Relaxed crystal structures

Ba3IrO5 (I4/mmm), relaxed in r2SCAN:
{"group": "I4/mmm", "cell": {"a": 7.533, "c": 12.676}, "sites": [["Ba", "2a", 0, 0, 0], ["Ba", "2b", 0, 0, 0.5], ["Ba", "8f", 0.25, 0.25, 0.25], ["Ir", "4c", 0, 0.5, 0], ["O", "4e", 0, 0, 0.195], ["O", "16n", 0, 0.3226, 0.3932]]}

Ba3IrO5 (C2/c), relaxed in r2SCAN:
{"group": "I2/a", "cell": {"a": 30.281, "b": 10.17, "c": 7.325, "beta": 125.95}, "sites": [["Ba", "4e", 0.25, 0.3184, 0], ["Ba", "8f", 0.1066, 0.3623, 0.0065], ["Ba", "8f", 0.9709, 0.3173, 0.0538], ["Ba", "8f", 0.8137, 0.3282, 0.9615], ["Ba", "8f", 0.1013, 0.001, -0.0107], ["Ir", "4a", 0, 0, 0], ["Ir", "8f", 0.2082, -0.0001, -0.0049], ["O", "8f", 0.0436, 0.1662, 0.0402], ["O", "8f", 0.0718, 0.9026, 0.2285], ["O", "8f", 0.0001, 0.9315, 0.7277], ["O", "8f", 0.168, 0.1627, -0.016], ["O", "8f", 0.2018, 0.922, 0.2297], ["O", "8f", 0.1363, 0.913, 0.7563], ["O", "4e", 0.25, 0.8378, 0], ["O", "8f", 0.2836, 0.0786, 0.2465]]}

Ba3IrO5 (P4/mbm), relaxed in r2SCAN:
{"group": "P4/mbm", "cell": {"a": 5.656, "c": 9.422}, "sites": [["Ir", "2a", 0, 0, 0], ["O", "4g", 0.2325, 0.7325, 0], ["O", "4e", 0, 0, 0.2194], ["Ba", "4f", 0, 0.5, 0.2078], ["Ba", "2b", 0, 0, 0.5], ["O", "2c", 0, 0.5, 0.5]]}

Ba3IrO5 (Pnma), relaxed in r2SCAN:
{"group": "Pnma", "cell": {"a": 13.013, "b": 6.243, "c": 7.898}, "sites": [["Ba", "4c", 0.9091, 0.25, 0.9434], ["Ba", "4c", 0.305, 0.25, 0.094], ["Ba", "4c", 0.083, 0.25, 0.3727], ["Ir", "4c", 0.6556, 0.25, 0.7195], ["O", "8d", 0.4452, 0.972, 0.2199], ["O", "8d", 0.2384, 0.5287, 0.3146], ["O", "4c", 0.0989, 0.25, 0.0393]]}

Ba3SnO5 (Pnma), no spin, relaxed in r2SCAN:
{"group": "Pnma", "cell": {"a": 13.212, "b": 6.363, "c": 7.986}, "sites": [["Ba", "4c", 0.9047, 0.25, 0.9076], ["Ba", "4c", 0.3097, 0.25, 0.107], ["Ba", "4c", 0.0812, 0.25, 0.3722], ["Sn", "4c", 0.6492, 0.25, 0.6962], ["O", "8d", 0.4461, 0.9668, 0.1997], ["O", "8d", 0.2345, 0.5325, 0.3127], ["O", "4c", 0.0974, 0.25, 0.0381]]}

Ba3SnO5 (Immm), no spin, relaxed in r2SCAN:
{"group": "Immm", "cell": {"a": 6.199, "b": 12.554, "c": 4.085}, "sites": [["Sn", "2a", 0, 0, 0], ["O", "2c", 0, 0, 0.5], ["Ba", "2d", 0.5, 0, 0.5], ["Ba", "4h", 0, 0.2159, 0.5], ["O", "8n", 0.2365, 0.1203, 0]]}

Ba3IrO5 (P4212), relaxed in r2SCAN:
{"group": "P42_12", "cell": {"a": 7.247, "c": 6.251}, "sites": [["Ir", "2a", 0, 0, 0], ["Ba", "2c", 0, 0.5, 0.0332], ["O", "2c", 0, 0.5, 0.435], ["Ba", "4f", 0.1771, 0.1771, 0.5], ["O", "8g", 0.1383, 0.875, 0.2137]]}

Ba3IrO5 (P4bm), relaxed in r2SCAN:
{"group": "P4bm", "cell": {"a": 7.251, "c": 6.261}, "sites": [["Ba", "2a", 0, 0, 0.035], ["Ba", "4c", 0.1772, 0.6772, 0.4964], ["Ir", "2b", 0, 0.5, -0.0077], ["O", "2a", 0, 0, 0.4353], ["O", "4c", 0.3688, 0.8688, 0.2065], ["O", "4c", 0.3682, 0.8682, 0.7787]]}

Ba3IrO5 (C2/m), relaxed in r2SCAN:
{"group": "C2/m", "cell": {"a": 12.393, "b": 5.718, "c": 9.319, "beta": 103.85}, "sites": [["Ir", "4i", -0.0134, 0, 0.1708], ["O", "4g", 0, 0.2259, 0], ["O", "8j", -0.0156, 0.2333, 0.3322], ["O", "4i", 0.1555, 0, 0.2528], ["O", "4i", 0.8166, 0, 0.1292], ["Ba", "4i", 0.1091, 0.5, 0.2076], ["Ba", "4i", 0.8203, 0.5, 0.1479], ["Ba", "4i", 0.1338, 0, 0.5306]]}

Ba3IrO5 (P4bm), relaxed in r2SCAN+rVV10:
{"group": "P4bm", "cell": {"a": 7.193, "c": 6.24}, "sites": [["Ba", "2a", 0, 0, 0.034], ["Ba", "4c", 0.1762, 0.6762, 0.4989], ["Ir", "2b", 0, 0.5, -0.0045], ["O", "2a", 0, 0, 0.4386], ["O", "4c", 0.3677, 0.8677, 0.2096], ["O", "4c", 0.3668, 0.8668, 0.7821]]}

Ba3IrO5 (C2/c), relaxed in r2SCAN+rVV10:
{"group": "I2/a", "cell": {"a": 30.193, "b": 10.106, "c": 7.282, "beta": 126.06}, "sites": [["Ba", "4e", 0.25, 0.32, 0], ["Ba", "8f", 0.1068, 0.3614, 0.0071], ["Ba", "8f", 0.9708, 0.3179, 0.0522], ["Ba", "8f", 0.8141, 0.3278, 0.9625], ["Ba", "8f", 0.1012, 0.0011, -0.0107], ["Ir", "4a", 0, 0, 0], ["Ir", "8f", 0.2083, 0, -0.0043], ["O", "8f", 0.0438, 0.167, 0.0404], ["O", "8f", 0.072, 0.9023, 0.2299], ["O", "8f", 0, 0.9306, 0.7268], ["O", "8f", 0.168, 0.1636, -0.0149], ["O", "8f", 0.2019, 0.9224, 0.2318], ["O", "8f", 0.1362, 0.9121, 0.7562], ["O", "4e", 0.25, 0.8373, 0], ["O", "8f", 0.2838, 0.079, 0.2479]]}

Ba3IrO5 (Pnnm), relaxed in r2SCAN:
{"group": "Pnnm", "cell": {"a": 12.285, "b": 12.372, "c": 3.947}, "sites": [["Ba", "4g", 0.1032, 0.3855, 0], ["Ba", "4g", 0.1258, 0.831, 0], ["Ba", "4g", 0.3559, 0.5976, 0], ["Ir", "4g", 0.3748, 0.1138, 0], ["O", "2a", 0, 0, 0], ["O", "2d", 0, 0.5, 0.5], ["O", "4g", 0.1231, 0.6078, 0], ["O", "4g", 0.2527, 0.224, 0], ["O", "4g", 0.2657, 0.9895, 0], ["O", "4g", 0.4913, 0.2381, 0]]}

Ba3IrO5 (Pnnm), relaxed in r2SCAN+rVV10:
{"group": "Pnnm", "cell": {"a": 12.216, "b": 12.316, "c": 3.934}, "sites": [["Ba", "4g", 0.1035, 0.3851, 0], ["Ba", "4g", 0.1262, 0.831, 0], ["Ba", "4g", 0.3566, 0.5973, 0], ["Ir", "4g", 0.3748, 0.1138, 0], ["O", "2a", 0, 0, 0], ["O", "2d", 0, 0.5, 0.5], ["O", "4g", 0.1235, 0.6076, 0], ["O", "4g", 0.252, 0.2243, 0], ["O", "4g", 0.2654, 0.9892, 0], ["O", "4g", 0.4918, 0.2385, 0]]}
